Relaxed structures: Cs2AgF5

One point defect at a time was put into Cs2AgF5: F vacancy (5-fold site); Ag vacancy. The perfect cell has 32 atoms. Its lattice was held, and the atoms relaxed.

Cs2AgF5 (P4/mmm), relaxed in PBEsol:
{"group": "P4/mmm", "cell": {"a": 6.249, "c": 4.498}, "sites": [["Ag", "1a", 0, 0, 0], ["Cs", "2e", 0, 0.5, 0.5], ["F", "1b", 0, 0, 0.5], ["F", "4j", 0.2252, 0.2252, 0]]}

Cs2AgF5 (P4/mmm), relaxed in r2SCAN+D4:
{"group": "P4/mmm", "cell": {"a": 6.097, "c": 4.74}, "sites": [["Ag", "1a", 0, 0, 0], ["Cs", "2e", 0, 0.5, 0.5], ["F", "1b", 0, 0, 0.5], ["F", "4j", 0.2265, 0.2265, 0]]}

A neutral F vacancy (5-fold site) in Cs2AgF5 (P4/mmm), 32-atom cell, spin-polarized, relaxed in r2SCAN:
{"group": "Fmm2", "cell": {"a": 9.512, "b": 17.339, "c": 17.339}, "sites": [["Ag", "4a", 0, 0, 0.0033], ["Ag", "4a", 0, 0, 0.5004], ["Ag", "8c", 0, 0.2434, 0.2487], ["Cs", "16e", 0.2281, 0.1224, 0.8744], ["Cs", "16e", 0.245, 0.1308, 0.624], ["F", "4a", 0, 0, 0.3892], ["F", "4a", 0, 0, 0.6121], ["F", "4a", 0, 0, 0.8676], ["F", "8b", 0.25, 0.25, 0.2495], ["F", "8c", 0, 0.1115, 0.5005], ["F", "8c", 0, 0.1185, 0.0097], ["F", "8c", 0, 0.1301, 0.2456], ["F", "8c", 0, 0.1434, 0.7492], ["F", "8c", 0, 0.2421, 0.3614], ["F", "8c", 0, 0.2462, 0.1357], ["F", "8d", 0.2258, 0, 0.0103]]}

A neutral F vacancy (5-fold site) in Cs2AgF5 (P4/mmm), 32-atom cell, spin-polarized, relaxed in PBEsol (doubtful):
{"group": "Fmm2", "cell": {"a": 8.996, "b": 17.674, "c": 17.674}, "sites": [["Ag", "4a", 0, 0, 0.4989], ["Ag", "4a", 0, 0, 0.9948], ["Ag", "8c", 0, 0.2454, 0.7513], ["Cs", "16e", 0.2352, 0.1222, 0.1296], ["Cs", "16e", 0.2412, 0.1321, 0.3741], ["F", "4a", 0, 0, 0.1268], ["F", "4a", 0, 0, 0.3886], ["F", "4a", 0, 0, 0.609], ["F", "8b", 0.25, 0.25, 0.2509], ["F", "8c", 0, 0.1102, 0.4992], ["F", "8c", 0, 0.1114, 0.99], ["F", "8c", 0, 0.1294, 0.7541], ["F", "8c", 0, 0.1388, 0.253], ["F", "8c", 0, 0.2461, 0.6361], ["F", "8c", 0, 0.2467, 0.8674], ["F", "8d", 0.2236, 0, 0.9878]]}

A neutral F vacancy (5-fold site) in Cs2AgF5 (P4/mmm), 32-atom cell, spin-polarized, relaxed in r2SCAN+D4:
{"group": "Fmm2", "cell": {"a": 9.48, "b": 17.245, "c": 17.245}, "sites": [["Ag", "4a", 0, 0, 0.0033], ["Ag", "4a", 0, 0, 0.5002], ["Ag", "8c", 0, 0.2431, 0.2488], ["Cs", "16e", 0.2285, 0.1224, 0.8747], ["Cs", "16e", 0.2451, 0.1305, 0.6239], ["F", "4a", 0, 0, 0.3886], ["F", "4a", 0, 0, 0.6124], ["F", "4a", 0, 0, 0.8669], ["F", "8b", 0.25, 0.25, 0.2498], ["F", "8c", 0, 0.112, 0.5002], ["F", "8c", 0, 0.1193, 0.0097], ["F", "8c", 0, 0.1294, 0.2456], ["F", "8c", 0, 0.1432, 0.7492], ["F", "8c", 0, 0.2417, 0.362], ["F", "8c", 0, 0.2461, 0.1354], ["F", "8d", 0.2268, 0, 0.0102]]}

A neutral Ag vacancy in Cs2AgF5 (P4/mmm), 32-atom cell, spin-polarized, relaxed in r2SCAN:
{"group": "I4/mmm", "cell": {"a": 12.261, "c": 9.512}, "sites": [["Ag", "2b", 0, 0, 0.5], ["Ag", "4c", 0, 0.5, 0], ["Cs", "16n", 0, 0.2397, 0.222], ["F", "4d", 0, 0.5, 0.25], ["F", "4e", 0, 0, 0.2803], ["F", "8h", 0.1111, 0.1111, 0.5], ["F", "8h", 0.138, 0.138, 0], ["F", "16l", 0.1101, 0.3882, 0.5]]}

A neutral Ag vacancy in Cs2AgF5 (P4/mmm), 32-atom cell, spin-polarized, relaxed in r2SCAN+D4:
{"group": "I4/mmm", "cell": {"a": 12.194, "c": 9.48}, "sites": [["Ag", "2b", 0, 0, 0.5], ["Ag", "4c", 0, 0.5, 0], ["Cs", "16n", 0, 0.24, 0.2228], ["F", "4d", 0, 0.5, 0.25], ["F", "4e", 0, 0, 0.2797], ["F", "8h", 0.1117, 0.1117, 0.5], ["F", "8h", 0.1382, 0.1382, 0], ["F", "16l", 0.1105, 0.3874, 0.5]]}
